Relaxed structures from a DFT study of interstitial Mo inside the layer in free-standing monolayer 2H-WSe2

They can include metastable forms and reference structures, such as a clean host or a free molecule. Learned potentials proposed many of the starting structures, and made any amorphous part.

A slab (MoSe72W36, charge +1, net moment 1 μB), relaxed in r2SCAN+rVV10:
109
Lattice="19.7951 0 0 -9.8975 17.143 0 0 0 19" pbc="T T F"
Se 0.006 2.182 7.661
Se -6.409 13.215 7.747
Se 6.392 13.206 7.749
Se 3.328 1.944 7.847
Se -1.675 4.833 7.847
Se 1.684 4.849 7.833
Se 4.972 4.78 7.846
Se -3.296 7.628 7.848
Se -0.003 7.641 7.845
Se 3.295 7.633 7.84
Se 1.63 10.47 7.85
Se 6.619 1.911 7.859
Se 9.906 1.91 7.859
Se 13.195 1.905 7.87
Se 16.489 1.914 7.866
Se 8.263 4.763 7.856
Se 11.549 4.759 7.86
Se 14.838 4.766 7.858
Se 6.604 7.612 7.854
Se 9.903 7.615 7.87
Se 13.199 7.608 7.863
Se -4.91 10.429 7.866
Se 4.9 10.425 7.858
Se -1.642 10.472 7.854
Se 8.236 10.464 7.877
Se 11.561 10.464 7.881
Se -3.239 13.321 7.861
Se -0.006 13.325 7.851
Se 3.223 13.315 7.858
Se 9.887 13.328 7.928
Se -8.186 16.178 7.902
Se -4.915 16.184 7.869
Se -1.634 16.195 7.856
Se 1.635 16.193 7.858
Se 4.914 16.17 7.88
Se 8.182 16.161 7.909
W 6.625 0.001 9.526
W 9.898 0.007 9.528
W 16.432 0.026 9.545
W 3.366 0.052 9.524
W 0.084 0.59 9.466
W -1.639 2.928 9.503
W 4.968 2.883 9.517
W 8.261 2.864 9.525
W 11.548 2.86 9.53
W 14.851 2.869 9.529
W 1.673 2.96 9.5
W -3.317 5.746 9.523
W 0.008 5.75 9.511
W 6.614 5.716 9.522
W 9.904 5.708 9.529
W 13.194 5.709 9.53
W 3.324 5.752 9.514
W -4.933 8.542 9.532
W 4.934 8.54 9.523
W -1.649 8.574 9.523
W 1.645 8.574 9.519
W 8.239 8.56 9.532
W 11.561 8.56 9.536
W -6.535 11.393 9.541
W -3.272 11.414 9.531
W -0.005 11.424 9.526
W 3.261 11.408 9.527
W 6.524 11.381 9.535
W -4.886 14.245 9.535
W 4.868 14.225 9.537
W -1.62 14.29 9.529
W 1.609 14.286 9.529
W 3.273 17.135 9.533
W 9.897 11.371 9.55
W 7.785 14.043 9.562
W -7.806 14.052 9.551
Mo 9.889 15.308 9.573
Se 6.612 1.915 11.186
Se 9.902 1.911 11.197
Se 13.196 1.908 11.192
Se 16.507 1.927 11.189
Se 3.316 1.955 11.178
Se -1.662 4.82 11.177
Se 1.679 4.836 11.182
Se 4.964 4.778 11.187
Se 8.256 4.762 11.195
Se 11.548 4.759 11.2
Se 14.845 4.768 11.198
Se -3.287 7.621 11.204
Se 0.001 7.631 11.189
Se 3.291 7.624 11.196
Se 6.596 7.605 11.196
Se 9.899 7.609 11.195
Se 13.203 7.603 11.203
Se -4.901 10.424 11.203
Se 4.891 10.414 11.198
Se -1.637 10.466 11.2
Se 1.628 10.462 11.197
Se 8.225 10.451 11.2
Se 11.566 10.454 11.205
Se -3.233 13.321 11.202
Se -0.007 13.322 11.205
Se 3.215 13.309 11.204
Se 9.881 13.309 11.199
Se 8.124 16.083 11.21
Se -8.174 16.183 11.182
Se -4.915 16.194 11.187
Se -1.636 16.197 11.199
Se 1.63 16.192 11.202
Se 4.902 16.171 11.197
Se 0.016 2.139 11.307
Se -6.396 13.212 11.339
Se 6.371 13.181 11.337

A slab (MoSe72W36, charge +2), relaxed in HSE06:
109
Lattice="19.7233 0 0 -9.8616 17.0809 0 0 0 19" pbc="T T F"
Se 0 2.136 7.698
Se -6.368 13.166 7.698
Se 6.369 13.166 7.699
Se 3.3 1.93 7.84
Se 6.586 1.904 7.838
Se 9.862 1.903 7.831
Se 13.138 1.904 7.838
Se 16.423 1.93 7.839
Se 8.223 4.742 7.831
Se 11.5 4.742 7.831
Se -1.665 4.811 7.832
Se 1.666 4.811 7.832
Se 4.943 4.756 7.83
Se 14.781 4.756 7.829
Se -3.279 7.596 7.824
Se 0.001 7.608 7.828
Se 3.28 7.596 7.825
Se 6.572 7.576 7.831
Se 9.862 7.579 7.839
Se 13.152 7.576 7.83
Se -4.884 10.386 7.832
Se -1.629 10.43 7.828
Se 1.63 10.43 7.828
Se 4.885 10.386 7.833
Se 8.197 10.411 7.842
Se 11.527 10.411 7.841
Se -3.219 13.271 7.832
Se 0 13.276 7.824
Se 3.219 13.271 7.832
Se -4.897 16.127 7.839
Se -1.628 16.137 7.829
Se 1.628 16.137 7.83
Se 4.897 16.127 7.84
Se 9.862 13.244 7.866
Se -8.183 16.154 7.866
Se 8.183 16.153 7.865
W 3.356 0.04 9.499
W 9.862 0.009 9.498
W 16.368 0.04 9.499
W -0.001 0.52 9.5
W -1.642 2.922 9.499
W 1.642 2.921 9.499
W 4.94 2.867 9.499
W 8.226 2.851 9.499
W 11.498 2.851 9.498
W 14.784 2.867 9.498
W 0 5.728 9.498
W 3.308 5.722 9.499
W 6.583 5.689 9.499
W 9.862 5.685 9.499
W 13.141 5.689 9.498
W 16.416 5.722 9.498
W -1.64 8.542 9.498
W 1.641 8.542 9.499
W 4.917 8.509 9.5
W 8.205 8.523 9.5
W 11.519 8.522 9.499
W 14.807 8.509 9.498
W 9.862 11.309 9.501
W -6.508 11.351 9.5
W -3.257 11.369 9.498
W 0 11.383 9.498
W 3.257 11.37 9.499
W 6.509 11.352 9.501
W -7.768 13.973 9.501
W 7.767 13.974 9.501
W -4.867 14.195 9.499
W -1.609 14.237 9.498
W 1.609 14.237 9.499
W 4.867 14.195 9.5
Mo 9.861 15.182 9.501
W -3.265 17.078 9.498
W 3.265 17.078 9.499
Se 9.862 13.244 11.137
Se -8.182 16.153 11.134
Se 8.181 16.152 11.136
Se 3.301 1.931 11.158
Se 6.586 1.904 11.159
Se 9.862 1.903 11.166
Se 13.138 1.904 11.159
Se 16.423 1.931 11.158
Se 8.223 4.741 11.167
Se 11.501 4.742 11.166
Se -1.665 4.812 11.165
Se 1.666 4.811 11.165
Se 4.943 4.755 11.168
Se 14.781 4.756 11.167
Se -3.279 7.596 11.172
Se 0 7.608 11.169
Se 3.28 7.596 11.173
Se 6.571 7.575 11.169
Se 9.862 7.578 11.16
Se 13.153 7.575 11.168
Se -4.883 10.385 11.166
Se -1.629 10.43 11.169
Se 1.629 10.43 11.169
Se 4.884 10.386 11.166
Se 8.197 10.411 11.16
Se 11.528 10.41 11.159
Se -3.218 13.27 11.165
Se 0 13.276 11.173
Se 3.218 13.271 11.166
Se -4.896 16.127 11.158
Se -1.628 16.137 11.167
Se 1.628 16.137 11.168
Se 4.896 16.127 11.158
Se 0 2.137 11.301
Se -6.367 13.166 11.301
Se 6.367 13.166 11.302

A slab (MoSe72W36, charge +2), relaxed in HSE06:
109
Lattice="19.7233 0 0 -9.8616 17.0809 0 0 0 19" pbc="T T F"
Se 1.639 4.988 7.698
Se -4.722 16.005 7.698
Se 7.993 16.002 7.711
Se 6.603 1.889 7.84
Se 9.872 1.9 7.831
Se 13.129 1.899 7.831
Se 16.402 1.887 7.845
Se 8.223 4.747 7.839
Se 11.5 4.747 7.832
Se 14.777 4.746 7.84
Se -1.662 4.78 7.84
Se 4.938 4.773 7.84
Se -3.305 7.6 7.832
Se 6.581 7.599 7.832
Se 9.861 7.585 7.832
Se 13.138 7.585 7.832
Se -0.028 7.658 7.833
Se 3.304 7.657 7.833
Se -4.932 10.418 7.831
Se -1.642 10.439 7.826
Se 4.916 10.438 7.826
Se 8.209 10.42 7.831
Se 11.499 10.423 7.84
Se 1.637 10.451 7.83
Se -3.243 13.227 7.833
Se 6.515 13.225 7.833
Se -6.553 13.251 7.84
Se 0.008 13.272 7.83
Se 3.264 13.271 7.829
Se 9.836 13.26 7.845
Se -1.578 16.113 7.833
Se 1.636 16.119 7.826
Se 4.849 16.11 7.833
Se -0.041 1.926 7.857
Se 3.313 1.912 7.866
Se -8.213 16.082 7.857
W 9.891 -0.001 9.5
W 13.105 -0.001 9.5
W 1.617 0.934 9.5
W 8.234 2.841 9.499
W 14.767 2.839 9.5
W 4.991 2.881 9.499
W 11.501 2.853 9.5
W 18.015 2.891 9.501
W 1.636 3.374 9.5
W 6.578 5.71 9.5
W 9.864 5.694 9.5
W 13.136 5.694 9.5
W 16.421 5.712 9.5
W -0.005 5.771 9.5
W 3.282 5.769 9.5
W 8.221 8.533 9.5
W 11.5 8.529 9.5
W 14.778 8.532 9.5
W -1.67 8.566 9.501
W 1.638 8.573 9.501
W 4.945 8.565 9.5
W 6.552 11.349 9.5
W -3.277 11.351 9.5
W -0.003 11.385 9.501
W 3.277 11.384 9.501
W 9.842 11.368 9.5
W 13.157 11.365 9.5
W -4.866 14.19 9.5
W -1.618 14.213 9.5
W 1.636 14.226 9.5
W 4.889 14.21 9.501
W 8.135 14.193 9.501
W 11.511 14.155 9.5
W -6.121 16.81 9.5
Mo 9.393 16.81 9.501
W -3.224 17.038 9.5
W 6.498 17.029 9.501
Se -0.04 1.926 11.144
Se 3.314 1.912 11.133
Se -8.212 16.082 11.144
Se 6.603 1.889 11.159
Se 9.872 1.9 11.168
Se 13.129 1.899 11.169
Se 16.402 1.887 11.156
Se 8.223 4.747 11.16
Se 11.5 4.747 11.167
Se 14.776 4.746 11.16
Se -1.662 4.78 11.161
Se 4.938 4.773 11.159
Se -3.306 7.6 11.169
Se 6.581 7.599 11.168
Se 9.861 7.585 11.168
Se 13.138 7.585 11.168
Se -0.028 7.658 11.168
Se 3.304 7.657 11.168
Se -4.933 10.418 11.169
Se -1.642 10.439 11.175
Se 4.916 10.438 11.175
Se 8.209 10.42 11.169
Se 11.499 10.423 11.16
Se 1.637 10.451 11.171
Se -3.243 13.227 11.168
Se 6.515 13.224 11.168
Se -6.552 13.251 11.16
Se 0.008 13.273 11.171
Se 3.264 13.271 11.172
Se 9.836 13.26 11.156
Se -1.578 16.114 11.167
Se 1.636 16.119 11.175
Se 4.849 16.11 11.168
Se 1.639 4.988 11.302
Se -4.722 16.006 11.301
Se 7.993 16.001 11.291

A slab (MoSe72W36, charge +2, net moment 2 μB), relaxed in HSE06:
109
Lattice="19.7233 0 0 -9.8616 17.0809 0 0 0 19" pbc="T T F"
Se -1.632 4.98 7.745
Se 14.782 4.982 7.744
Se -8.019 16.027 7.732
Se 1.443 16.026 7.73
Se 3.281 1.893 7.841
Se 6.575 1.904 7.833
Se 9.87 1.892 7.841
Se 16.438 2.146 7.804
Se 1.64 4.739 7.842
Se 4.931 4.741 7.84
Se 8.22 4.741 7.839
Se 11.511 4.74 7.842
Se 3.298 7.585 7.832
Se 6.575 7.581 7.834
Se 9.852 7.585 7.832
Se -3.287 7.709 7.825
Se 0.03 7.654 7.834
Se 13.12 7.655 7.833
Se 1.643 10.433 7.829
Se 4.932 10.423 7.837
Se 8.217 10.423 7.837
Se 11.507 10.433 7.828
Se -4.926 10.459 7.823
Se -1.648 10.459 7.823
Se -6.524 13.239 7.827
Se -0.05 13.238 7.827
Se 3.22 13.233 7.817
Se 9.931 13.233 7.818
Se -3.287 13.277 7.825
Se 4.779 16.039 7.829
Se 8.376 16.038 7.839
Se -4.886 16.119 7.83
Se -1.69 16.118 7.83
Se -0.092 1.841 7.921
Se 13.242 1.839 7.919
Se 6.576 13.284 7.857
W 6.574 0.005 9.5
W 15.09 0.744 9.5
Mo 17.796 0.755 9.5
W 1.642 2.841 9.5
W 4.929 2.839 9.5
W 8.221 2.839 9.5
W 11.512 2.84 9.5
W -1.675 3.276 9.5
W 14.824 3.28 9.5
W 3.283 5.692 9.5
W 6.575 5.689 9.5
W 9.868 5.692 9.5
W -3.286 5.84 9.5
W 0.011 5.762 9.5
W 13.139 5.765 9.5
W 4.934 8.528 9.5
W 8.217 8.528 9.5
W -4.942 8.595 9.5
W -1.632 8.594 9.5
W 1.67 8.558 9.5
W 11.481 8.559 9.5
W -6.561 11.366 9.5
W -3.287 11.395 9.5
W -0.013 11.366 9.5
W 3.274 11.368 9.5
W 6.575 11.37 9.5
W 9.876 11.367 9.5
W 4.835 14.133 9.5
W 8.315 14.132 9.5
W -8.14 14.191 9.5
W -4.908 14.218 9.5
W -1.666 14.218 9.5
W 1.566 14.19 9.5
W -9.511 16.805 9.5
W 2.931 16.804 9.5
W -0.055 17.049 9.5
W -6.521 17.052 9.5
Se -0.092 1.841 11.08
Se 13.242 1.839 11.081
Se 6.576 13.284 11.143
Se 3.281 1.893 11.16
Se 6.575 1.904 11.168
Se 9.87 1.892 11.159
Se 16.438 2.146 11.197
Se 1.64 4.739 11.159
Se 4.931 4.741 11.161
Se 8.22 4.74 11.161
Se 11.511 4.74 11.158
Se 3.298 7.585 11.169
Se 6.575 7.581 11.166
Se 9.852 7.585 11.168
Se -3.287 7.709 11.176
Se 0.03 7.654 11.166
Se 13.12 7.655 11.167
Se 1.643 10.433 11.172
Se 4.932 10.423 11.164
Se 8.217 10.423 11.164
Se 11.507 10.433 11.172
Se -4.926 10.459 11.177
Se -1.648 10.459 11.177
Se -6.524 13.239 11.173
Se -0.05 13.238 11.173
Se 3.22 13.233 11.183
Se 9.931 13.233 11.183
Se -3.287 13.277 11.175
Se 4.778 16.039 11.171
Se 8.376 16.038 11.161
Se -4.886 16.119 11.17
Se -1.69 16.118 11.171
Se -1.632 4.98 11.255
Se 14.782 4.982 11.256
Se -8.019 16.027 11.269
Se 1.443 16.026 11.27

A slab (MoSe72W36, charge +1, net moment 1 μB), relaxed in HSE06:
109
Lattice="19.7233 0 0 -9.8616 17.0809 0 0 0 19" pbc="T T F"
Se -1.632 4.99 7.746
Se 14.781 4.988 7.746
Se -8.02 16.022 7.736
Se 1.444 16.021 7.734
Se 3.279 1.89 7.842
Se 6.575 1.901 7.834
Se 9.873 1.889 7.843
Se 16.439 2.163 7.801
Se 1.638 4.737 7.844
Se 4.93 4.739 7.841
Se 8.221 4.739 7.841
Se 11.514 4.736 7.844
Se 3.297 7.585 7.834
Se 6.575 7.581 7.835
Se 9.853 7.584 7.834
Se -3.287 7.714 7.824
Se 0.031 7.659 7.834
Se 13.119 7.658 7.834
Se 1.644 10.437 7.828
Se 4.931 10.425 7.838
Se 8.219 10.425 7.838
Se 11.506 10.437 7.828
Se -4.926 10.46 7.824
Se -1.648 10.46 7.824
Se -6.519 13.236 7.824
Se -0.056 13.235 7.824
Se 3.22 13.243 7.829
Se 9.929 13.243 7.83
Se -3.287 13.275 7.824
Se 4.783 16.038 7.834
Se 8.367 16.037 7.846
Se -4.888 16.116 7.832
Se -1.688 16.116 7.832
Se -0.094 1.834 7.922
Se 13.247 1.83 7.922
Se 6.575 13.28 7.85
W 6.574 0.001 9.5
W 15.119 0.759 9.5
Mo 17.778 0.78 9.5
W 1.639 2.836 9.5
W 4.93 2.837 9.5
W 8.222 2.837 9.5
W 11.517 2.834 9.5
W -1.672 3.286 9.5
W 14.822 3.283 9.5
W 3.282 5.691 9.5
W 6.576 5.688 9.5
W 9.869 5.69 9.5
W 0.013 5.771 9.5
W 13.137 5.771 9.5
W -3.286 5.851 9.5
W 4.934 8.528 9.5
W 8.216 8.528 9.5
W -4.942 8.597 9.5
W -1.632 8.596 9.5
W 1.669 8.563 9.5
W 11.482 8.562 9.5
W -6.561 11.367 9.5
W -3.287 11.396 9.5
W -0.013 11.367 9.5
W 3.271 11.367 9.5
W 6.574 11.373 9.5
W 9.878 11.366 9.5
W 4.86 14.14 9.5
W 8.287 14.139 9.5
W -8.117 14.191 9.5
W -4.907 14.212 9.5
W -1.668 14.212 9.5
W 1.543 14.191 9.5
W -9.528 16.796 9.5
W 2.949 16.793 9.5
W -6.522 17.049 9.5
W -0.054 17.047 9.5
Se -0.094 1.834 11.078
Se 13.247 1.83 11.078
Se 6.575 13.28 11.15
Se 3.279 1.89 11.158
Se 6.575 1.901 11.166
Se 9.873 1.889 11.157
Se 16.439 2.163 11.199
Se 1.638 4.737 11.156
Se 4.93 4.739 11.159
Se 8.221 4.739 11.159
Se 11.514 4.736 11.156
Se 3.297 7.585 11.166
Se 6.575 7.581 11.165
Se 9.853 7.584 11.166
Se -3.287 7.714 11.176
Se 0.031 7.659 11.166
Se 13.119 7.658 11.166
Se 1.644 10.437 11.172
Se 4.931 10.425 11.162
Se 8.219 10.425 11.162
Se 11.506 10.437 11.172
Se -4.926 10.46 11.176
Se -1.648 10.46 11.176
Se -6.519 13.236 11.176
Se -0.056 13.235 11.176
Se 3.22 13.243 11.171
Se 9.929 13.243 11.17
Se -3.287 13.275 11.176
Se 4.783 16.038 11.166
Se 8.367 16.037 11.154
Se -4.888 16.116 11.168
Se -1.688 16.116 11.168
Se -1.632 4.99 11.254
Se 14.781 4.988 11.254
Se -8.02 16.022 11.264
Se 1.444 16.021 11.266

A slab (MoSe72W36, charge +1, net moment 1 μB), relaxed in HSE06:
109
Lattice="19.7233 0 0 -9.8616 17.0809 0 0 0 19" pbc="T T F"
Se 1.651 5.001 7.711
Se -4.703 16.008 7.711
Se 7.962 15.983 7.695
Se 6.596 1.889 7.839
Se 9.869 1.899 7.831
Se 13.128 1.897 7.832
Se 16.403 1.882 7.841
Se 0.004 2.013 7.85
Se 8.221 4.745 7.839
Se 11.5 4.746 7.832
Se 14.779 4.744 7.839
Se -1.658 4.784 7.843
Se 4.935 4.766 7.839
Se -3.304 7.601 7.829
Se 6.58 7.596 7.831
Se 9.861 7.585 7.832
Se 13.139 7.585 7.832
Se -0.027 7.665 7.827
Se 3.305 7.662 7.83
Se -4.93 10.417 7.829
Se -1.641 10.439 7.824
Se 4.912 10.434 7.823
Se 8.208 10.419 7.832
Se 11.499 10.426 7.84
Se 1.636 10.452 7.827
Se -3.236 13.223 7.828
Se 6.506 13.213 7.83
Se -6.546 13.251 7.843
Se 0.009 13.27 7.827
Se 3.261 13.269 7.829
Se 9.833 13.263 7.841
Se -1.573 16.11 7.83
Se 1.632 16.116 7.823
Se 4.834 16.107 7.83
Se 3.288 1.896 7.876
Se -8.115 16.076 7.85
W 1.553 0.895 9.495
W 8.229 2.839 9.498
W 14.77 2.836 9.498
W 4.976 2.872 9.497
W 11.498 2.852 9.498
W 18.013 2.884 9.497
W 1.623 3.357 9.496
W -3.302 5.716 9.497
W 6.574 5.706 9.498
W 9.863 5.693 9.498
W 13.137 5.692 9.498
W 0.002 5.788 9.497
W 3.29 5.78 9.497
W 8.22 8.53 9.498
W 11.499 8.529 9.498
W 14.781 8.533 9.498
W -1.668 8.567 9.498
W 1.637 8.576 9.498
W 4.943 8.565 9.498
W 6.544 11.342 9.499
W -6.561 11.362 9.498
W -3.275 11.351 9.498
W -0.002 11.385 9.498
W 3.275 11.382 9.499
W 9.842 11.372 9.498
W -4.846 14.187 9.497
W -1.615 14.208 9.498
W 1.633 14.224 9.499
W 4.884 14.207 9.499
W 8.123 14.168 9.499
W 11.505 14.156 9.497
W -6.142 16.806 9.496
Mo 9.32 16.769 9.501
W -3.21 17.038 9.498
W 6.47 17.03 9.499
W 0.029 17.078 9.498
W 3.234 17.076 9.499
Se 3.287 1.896 11.116
Se 0.003 2.01 11.142
Se -8.117 16.077 11.142
Se 6.595 1.889 11.156
Se 9.869 1.899 11.165
Se 13.128 1.898 11.164
Se 16.404 1.884 11.155
Se 8.22 4.745 11.157
Se 11.5 4.746 11.164
Se 14.78 4.744 11.156
Se -1.658 4.784 11.151
Se 4.934 4.765 11.156
Se -3.304 7.601 11.166
Se 6.58 7.595 11.165
Se 9.861 7.585 11.164
Se 13.139 7.585 11.163
Se -0.027 7.664 11.168
Se 3.304 7.661 11.166
Se -4.93 10.417 11.166
Se -1.641 10.439 11.172
Se 4.912 10.434 11.174
Se 8.209 10.419 11.164
Se 11.499 10.426 11.156
Se 1.636 10.452 11.17
Se -3.237 13.224 11.168
Se 6.506 13.212 11.168
Se -6.546 13.252 11.152
Se 0.009 13.27 11.17
Se 3.26 13.268 11.169
Se 9.834 13.263 11.155
Se -1.574 16.11 11.166
Se 1.631 16.116 11.174
Se 4.834 16.107 11.168
Se 1.651 5 11.283
Se -4.705 16.009 11.283
Se 7.961 15.983 11.305

A slab (MoSe72W36), relaxed in HSE06:
109
Lattice="19.7233 0 0 -9.8616 17.0809 0 0 0 19" pbc="T T F"
Se -1.629 5.007 7.747
Se 14.78 5 7.748
Se -8.042 16.023 7.738
Se 1.464 16.021 7.737
Se 3.273 1.888 7.844
Se 6.576 1.897 7.835
Se 9.88 1.887 7.845
Se 16.443 2.205 7.806
Se 1.635 4.739 7.845
Se 4.929 4.734 7.843
Se 8.223 4.733 7.843
Se 11.518 4.736 7.845
Se 3.294 7.582 7.835
Se 6.575 7.573 7.835
Se 9.857 7.581 7.836
Se -3.288 7.724 7.824
Se 0.032 7.67 7.834
Se 13.119 7.668 7.833
Se 1.646 10.444 7.826
Se 4.924 10.41 7.84
Se 8.224 10.411 7.841
Se 11.502 10.443 7.826
Se -4.928 10.468 7.825
Se -1.647 10.468 7.825
Se -6.53 13.24 7.826
Se -0.046 13.239 7.826
Se 6.574 13.221 7.823
Se -3.288 13.281 7.825
Se 3.25 13.252 7.84
Se 9.898 13.253 7.839
Se 4.843 16.042 7.848
Se -4.896 16.116 7.835
Se -1.68 16.116 7.835
Se -0.094 1.835 7.92
Se 13.248 1.827 7.92
Se 8.301 16.044 7.866
W 15.139 0.77 9.499
Mo 17.767 0.801 9.5
W 1.634 2.837 9.5
W 4.928 2.833 9.5
W 8.224 2.832 9.5
W 11.524 2.833 9.5
W -1.657 3.302 9.5
W 14.809 3.291 9.5
W 3.28 5.687 9.5
W 6.576 5.682 9.5
W 9.872 5.685 9.5
W 0.015 5.785 9.5
W 13.136 5.783 9.5
W -3.286 5.864 9.5
W 4.934 8.515 9.5
W 8.216 8.515 9.5
W -4.943 8.605 9.5
W -1.632 8.605 9.5
W 1.668 8.57 9.5
W 11.482 8.569 9.5
W -6.566 11.371 9.5
W -3.288 11.402 9.5
W -0.009 11.37 9.5
W 3.268 11.366 9.5
W 6.573 11.35 9.5
W 9.88 11.367 9.5
W 4.936 14.117 9.5
W 8.209 14.11 9.5
W -8.13 14.196 9.5
W -4.912 14.212 9.5
W -1.664 14.212 9.5
W 1.554 14.194 9.5
W -9.556 16.79 9.5
W 2.978 16.786 9.5
W -6.534 17.048 9.5
W -0.041 17.045 9.5
W -3.287 17.079 9.5
Se -0.095 1.835 11.08
Se 13.248 1.826 11.079
Se 8.301 16.044 11.134
Se 3.273 1.888 11.156
Se 6.576 1.897 11.165
Se 9.88 1.887 11.155
Se 16.442 2.205 11.193
Se 1.635 4.739 11.155
Se 4.929 4.734 11.158
Se 8.223 4.733 11.158
Se 11.518 4.736 11.155
Se 3.294 7.582 11.165
Se 6.575 7.573 11.166
Se 9.857 7.581 11.164
Se -3.288 7.724 11.176
Se 0.032 7.67 11.167
Se 13.119 7.668 11.167
Se 1.647 10.444 11.174
Se 4.924 10.41 11.16
Se 8.224 10.411 11.159
Se 11.502 10.443 11.174
Se -4.928 10.468 11.175
Se -1.647 10.468 11.175
Se -6.53 13.24 11.175
Se -0.046 13.239 11.175
Se 6.574 13.221 11.177
Se -3.288 13.281 11.176
Se 3.25 13.252 11.16
Se 9.898 13.253 11.161
Se 4.844 16.042 11.151
Se -4.896 16.116 11.165
Se -1.68 16.116 11.166
Se -1.629 5.007 11.253
Se 14.78 5 11.252
Se -8.042 16.023 11.262
Se 1.464 16.021 11.263

A slab (MoSe72W36, charge -1, net moment 1 μB), relaxed in r2SCAN+rVV10:
109
Lattice="19.7951 0 0 -9.8975 17.143 0 0 0 19" pbc="T T F"
Se -1.635 5.026 7.736
Se 14.828 5.018 7.736
Se -8.066 16.08 7.729
Se 1.476 16.09 7.729
Se 3.279 1.893 7.84
Se 6.599 1.909 7.833
Se 9.919 1.9 7.84
Se 16.501 2.207 7.804
Se 1.622 4.759 7.848
Se 4.936 4.752 7.841
Se 8.252 4.755 7.84
Se 11.565 4.76 7.843
Se 3.301 7.612 7.833
Se 6.596 7.604 7.833
Se 9.893 7.612 7.832
Se -3.296 7.75 7.833
Se 0.025 7.71 7.825
Se 13.173 7.702 7.827
Se -4.941 10.513 7.818
Se -1.653 10.517 7.817
Se 1.652 10.487 7.824
Se 4.942 10.455 7.837
Se 8.254 10.454 7.838
Se 11.549 10.482 7.824
Se -6.549 13.293 7.826
Se -3.295 13.336 7.821
Se -0.041 13.297 7.823
Se 3.258 13.304 7.83
Se 6.602 13.285 7.829
Se 9.947 13.297 7.828
Se 4.868 16.102 7.846
Se -4.909 16.179 7.831
Se -1.681 16.181 7.831
Se -0.095 1.835 7.915
Se 13.292 1.842 7.915
Se 8.343 16.093 7.863
W 6.603 0.003 9.5
W 15.195 0.778 9.5
Mo 17.825 0.794 9.5
W 1.629 2.838 9.5
W 4.942 2.843 9.5
W 8.256 2.847 9.5
W 11.57 2.847 9.5
W -1.653 3.317 9.5
W 14.858 3.31 9.5
W 3.284 5.713 9.5
W 6.595 5.704 9.5
W 9.908 5.712 9.499
W -0.017 5.831 9.5
W 13.195 5.817 9.5
W -3.302 5.866 9.5
W -4.962 8.648 9.5
W 1.67 8.605 9.5
W 4.948 8.553 9.5
W 8.247 8.551 9.499
W 11.528 8.6 9.499
W -1.63 8.655 9.5
W -6.583 11.414 9.5
W -0.011 11.419 9.5
W 3.279 11.416 9.5
W 6.597 11.4 9.5
W 9.921 11.411 9.5
W -3.296 11.451 9.5
W 4.934 14.175 9.5
W 8.272 14.159 9.5
W -8.16 14.251 9.5
W -4.921 14.27 9.5
W -1.665 14.271 9.5
W 1.567 14.257 9.499
W -9.576 16.855 9.5
W 2.99 16.854 9.5
W -6.559 17.095 9.5
W -0.035 17.11 9.5
Se -0.095 1.835 11.085
Se 13.292 1.842 11.085
Se 8.343 16.093 11.136
Se 3.279 1.892 11.16
Se 6.599 1.909 11.167
Se 9.919 1.9 11.16
Se 16.501 2.207 11.196
Se 1.621 4.759 11.152
Se 4.937 4.752 11.159
Se 8.253 4.755 11.159
Se 11.565 4.76 11.156
Se 3.301 7.612 11.167
Se 6.597 7.604 11.166
Se 9.893 7.612 11.167
Se 0.025 7.71 11.175
Se 13.173 7.702 11.172
Se -3.297 7.75 11.167
Se -4.941 10.513 11.181
Se -1.653 10.517 11.182
Se 1.652 10.488 11.175
Se 4.942 10.455 11.162
Se 8.254 10.454 11.161
Se 11.549 10.482 11.175
Se -6.549 13.293 11.174
Se -3.294 13.336 11.179
Se -0.041 13.297 11.176
Se 3.258 13.304 11.169
Se 6.602 13.285 11.17
Se 9.947 13.296 11.172
Se 4.868 16.102 11.153
Se -4.908 16.179 11.169
Se -1.681 16.181 11.168
Se -1.636 5.026 11.264
Se 14.828 5.018 11.264
Se -8.066 16.08 11.271
Se 1.476 16.09 11.27
